Relaxed surfaces of Zn5O16N2H12 (C2/m)

Miller indices refer to the conventional cell with roughly a = 19.2 Å, b = 6.2 Å, c = 5.5 Å, beta = 93.3°. A slab's termination, or an adsorbate's site, needn't be the most stable one. Unless it was free, the lattice is the bulk crystal's, which may come from another functional.

A (010) slab (48 H, 8 N, 64 O and 20 Zn atoms), relaxed in r2SCAN+rVV10:
140
Lattice="5.5051 0 0 -1.5101 19.3045 0 0 0 27.198" pbc="T T F"
H 1.312 1.771 6.792
H 2.683 17.533 6.792
O 1.211 1.048 7.417
O 2.784 18.256 7.417
Zn 2.753 0 7.812
O -0.187 3.569 8.44
O 4.182 15.735 8.44
H 4.378 3.851 8.541
H -0.383 15.454 8.541
O 2.682 3.967 8.728
O 1.313 15.337 8.728
H 0.376 4.305 8.784
H 3.619 15 8.784
Zn 0.128 1.686 8.933
H 0.801 7.763 8.944
O 0.841 8.726 8.902
O 3.154 10.579 8.902
H 3.194 11.541 8.944
Zn 3.867 17.619 8.933
O 3.715 1.195 9.114
N 2.534 5.18 9.07
N 1.461 14.125 9.07
O 0.28 18.11 9.114
H 3.24 2.037 9.175
O 3.536 5.903 9.191
Zn -0.755 9.652 9.247
O 0.459 13.401 9.191
H 0.755 17.267 9.175
O 1.379 5.616 9.273
O 2.617 13.689 9.273
H 3.528 7.503 9.971
H 0.467 11.801 9.971
Zn 1.998 9.652 10.271
O 3.692 8.331 10.468
O 0.303 10.973 10.468
O 1.033 1.199 10.574
O 2.962 18.105 10.574
Zn 2.753 0 10.7
H 1.255 2.039 11.019
H 2.74 17.265 11.019
O 3.568 3.841 11.831
H 1.677 7.73 11.844
H 2.318 11.575 11.844
O 0.427 15.463 11.831
O 1.13 8.523 11.928
O 2.865 10.782 11.928
O 1.41 3.566 11.972
N 2.419 4.306 12.022
Zn 4.778 7.893 12.02
Zn -0.783 11.412 12.02
N 1.576 14.999 12.022
O 2.585 15.738 11.972
Zn 0 0 12.14
H 3.746 1.964 12.104
H 4.597 5.226 12.146
H -0.602 14.078 12.146
H 0.249 17.341 12.104
O 3.741 0.995 12.173
O 0.254 18.309 12.173
O 2.281 5.527 12.268
O 1.714 13.778 12.268
H 0.586 5.714 12.353
O -0.354 5.995 12.399
O 4.349 13.31 12.399
H 3.409 13.59 12.353
H 1.217 2.038 13.175
H 2.778 17.267 13.175
Zn 1.998 9.652 13.454
O 0.995 1.198 13.61
O 3.755 8.454 13.588
O 0.24 10.851 13.588
O 3 18.106 13.61
Zn 2.753 0 13.744
H 3.533 7.614 14.023
H 0.462 11.69 14.023
O 5.104 3.658 14.799
H 4.164 3.938 14.845
H -0.169 15.367 14.845
O -1.109 15.647 14.799
O 2.469 4.125 14.93
O 1.526 15.179 14.93
O 1.009 8.657 15.025
O 2.986 10.647 15.025
H 0.154 4.426 15.052
H 1.004 7.688 15.094
Zn -0.755 9.652 15.058
H 2.991 11.616 15.094
H 3.842 14.878 15.052
Zn -0.028 1.759 15.178
N 2.331 5.347 15.176
O 3.34 6.086 15.226
O 0.655 13.219 15.226
N 1.664 13.958 15.176
Zn 4.023 17.545 15.178
O 3.62 1.129 15.27
O 0.375 18.175 15.27
H 3.073 1.922 15.354
O 1.182 5.811 15.367
O 2.813 13.494 15.367
H 0.922 17.382 15.354
H 3.495 7.613 16.179
H 0.5 11.692 16.179
Zn 1.998 9.652 16.498
O 3.717 8.453 16.624
O 0.278 10.851 16.624
O 1.058 1.321 16.73
O 2.937 17.983 16.73
Zn 2.753 0 16.927
H 1.222 2.149 17.227
H 2.773 17.156 17.227
O 3.372 4.036 17.925
O 0.623 15.268 17.925
Zn 0 0 17.951
O 1.214 3.749 18.007
H 1.51 7.615 18.023
H 2.485 11.69 18.023
O 2.781 15.555 18.007
N 2.216 4.472 18.128
O 1.035 8.458 18.084
O 2.96 10.847 18.084
N 1.779 14.832 18.128
O 3.909 0.926 18.296
H 3.949 1.889 18.254
Zn 4.622 7.967 18.265
Zn -0.627 11.338 18.265
H 0.046 17.416 18.254
O 0.086 18.378 18.296
H 4.374 5.348 18.414
H -0.379 13.957 18.414
O 2.068 5.685 18.47
O 1.927 13.62 18.47
H 0.372 5.801 18.657
H 3.623 13.503 18.657
O 4.937 6.083 18.758
O -0.942 13.222 18.758
Zn 1.998 9.652 19.386
O 3.539 8.604 19.781
O 0.456 10.701 19.781
H 3.438 7.881 20.406
H 0.557 11.423 20.406

A (110) slab (24 H, 4 N, 32 O and 10 Zn atoms), relaxed in r2SCAN+rVV10 with the first 29 atoms held:
70
Lattice="5.5051 0 0 -0.755 10.1321 0 0 0 25.871" pbc="T T F"
O 1.188 9.964 10.854
Zn -0.697 9.454 11.016
H 1.715 9.192 11.1
O 0.967 2.55 11.634
O -0.356 7.607 11.606
H 0.576 7.317 11.699
H 1.195 3.482 11.796
H 4.563 6.859 11.845
O 2.275 7.152 11.751
Zn 2.753 1.409 11.981
N 2.418 5.963 12.131
O 3.573 5.505 12.277
O 4.538 0.278 12.359
O 1.407 5.263 12.354
H 3.719 3.74 12.84
H 3.555 9.745 13.031
O 3.72 2.815 13.136
Zn 0 1.874 13.436
O 1.785 0.933 13.736
H 1.195 4.135 13.841
H 1.786 0.008 14.032
O 0.967 3.469 14.513
O 3.343 8.617 14.518
O 1.177 8.375 14.595
N 2.332 7.917 14.741
Zn 2.753 2.338 14.891
H 0.187 7.02 15.027
H 4.31 0.266 15.076
O 2.475 6.727 15.121
H 4.075 1.825 7.042
O 3.95 0.904 7.285
O 0.899 9.273 7.848
Zn 0.029 0.059 7.856
H 1.234 2.37 7.97
H 0.887 8.35 8.138
O 1.066 1.713 8.655
O 3.314 6.733 8.761
Zn 2.788 0.408 8.922
O 1.154 6.516 8.934
N 2.31 6.039 8.982
O 5.076 4.335 9.102
H 0.144 5.138 9.112
H 4.138 4.635 9.155
H 3.52 8.431 9.207
O 2.453 4.811 9.265
O 3.714 9.369 9.412
H 3.037 2.746 9.868
Zn -0.06 2.619 10.002
O 3.594 2.001 10.133
O -0.384 6.241 15.181
H 4.191 6.549 15.201
O 4.488 1.203 15.277
H 3.138 4.765 15.521
O 3.612 4.004 15.881
Zn 0.05 4.476 15.922
O 1.812 1.718 16.774
H 2.284 0.903 17.002
Zn 5.361 1.287 17.022
O 1.942 9.082 17.546
Zn 2.719 3.335 17.568
O 1.107 4.388 17.578
H 0.291 9.304 17.747
N 2.146 7.857 17.823
H 4.258 8.888 17.804
O -0.63 9.659 17.827
H 1.239 5.315 17.872
O 3.318 7.441 17.892
O 1.169 7.111 18.013
O 4.386 2.565 18.155
H 5.022 3.241 18.433

A (111) slab (36 H, 6 N, 48 O and 15 Zn atoms), relaxed in r2SCAN+rVV10 with the first 40 atoms held:
105
Lattice="8.2631 0 0 1.7947 10.0004 0 0 0 26.1347" pbc="T T F"
H 6.713 0.983 10.861
H 1.58 5.068 10.915
H 7.12 5.136 10.932
H 4.896 8.456 10.943
O 8.605 9.166 11.24
Zn 5.523 3.222 11.634
O 7.294 4.447 11.597
O 3.752 1.996 11.67
O 4.236 7.277 12.028
H 3.926 1.307 12.335
H 7.945 7.987 12.324
H 1.203 1.375 12.353
H 4.333 5.46 12.407
O 0.853 2.259 12.52
O 3.371 9.2 12.51
Zn 2.55 3.492 12.633
O 4.334 4.523 12.66
N 3.466 7.966 12.733
O 7.555 7.344 12.952
Zn 7.782 5.405 13.213
H 1.851 5.835 13.514
H 6.934 7.82 13.543
O 4.586 0.062 13.577
O 6.006 2.523 13.613
O 1.373 4.994 13.616
H 5.527 1.682 13.716
O 2.793 7.454 13.653
H 2.239 9.698 13.687
Zn 7.859 2.111 14.017
O 8.087 0.173 14.278
N 5.707 9.551 14.497
O 3.045 2.994 14.57
Zn 4.828 4.025 14.597
O 6.526 5.257 14.71
O 5.802 8.318 14.72
H 3.045 2.056 14.823
H 6.175 6.142 14.877
H 3.453 6.209 14.895
H 9.491 9.53 14.905
O 3.143 0.239 15.202
H 2.221 4.153 6.916
H 7.518 0.48 7.438
O 7.478 1.441 7.414
O 2.32 3.516 7.628
Zn 0.783 2.41 7.923
H 4.595 0.486 8.014
O 8.005 6.252 8.191
O 4.509 1.273 8.56
H 7.819 4.572 8.608
Zn 6.174 2.288 8.73
O 7.133 8.166 8.689
O 7.77 3.626 8.844
N 7.158 6.922 8.793
O 3.318 6.332 8.994
Zn 3.154 4.306 9.198
H 4.18 6.695 9.252
H 5.525 4.643 9.456
O 6.296 6.353 9.546
H 2.634 6.84 9.489
O 1.413 1.506 9.637
O 4.984 3.847 9.605
O 1.792 9.141 9.614
H 0.889 0.683 9.699
H 5.93 8.656 9.731
Zn 3.291 1.032 10.032
O 5.159 9.054 10.207
N 9.418 8.55 10.499
O 6.722 1.924 10.642
Zn 8.468 2.986 10.687
O 1.93 4.186 10.738
O 1.322 7.311 10.667
Zn 1.793 4.331 15.521
O 8.351 3.079 15.635
O 3.595 5.519 15.569
O 8.894 8.413 15.993
H 8.957 6.636 16.242
H 6.075 2.431 16.3
H 8.581 2.4 16.293
H 4.16 9.047 16.334
O 5.561 3.231 16.482
O 8.942 5.691 16.481
O 6.007 0.189 16.594
Zn 7.127 4.709 16.72
N 8.085 8.966 16.787
O 3.927 8.527 17.128
Zn 4.052 6.523 17.211
Zn 4.011 2.772 17.394
O 5.878 6.087 17.39
O 1.07 1.253 17.636
O 2.36 3.591 17.554
H 3.126 8.936 17.551
H 4.774 0.476 17.674
H 1.746 2.847 17.746
O 7.578 8.355 17.722
H 6.393 6.792 17.797
H 3.21 0.451 17.977
O 4.023 0.964 18.118
Zn 1.291 5.213 18.336
N 0.195 0.764 18.443
O 7.923 4.319 18.551
O 1.957 9.522 18.576
O 2.789 6.285 18.697
H 7.905 3.415 18.896
O 7.682 1.501 19.046
H 2.617 7.1 19.178
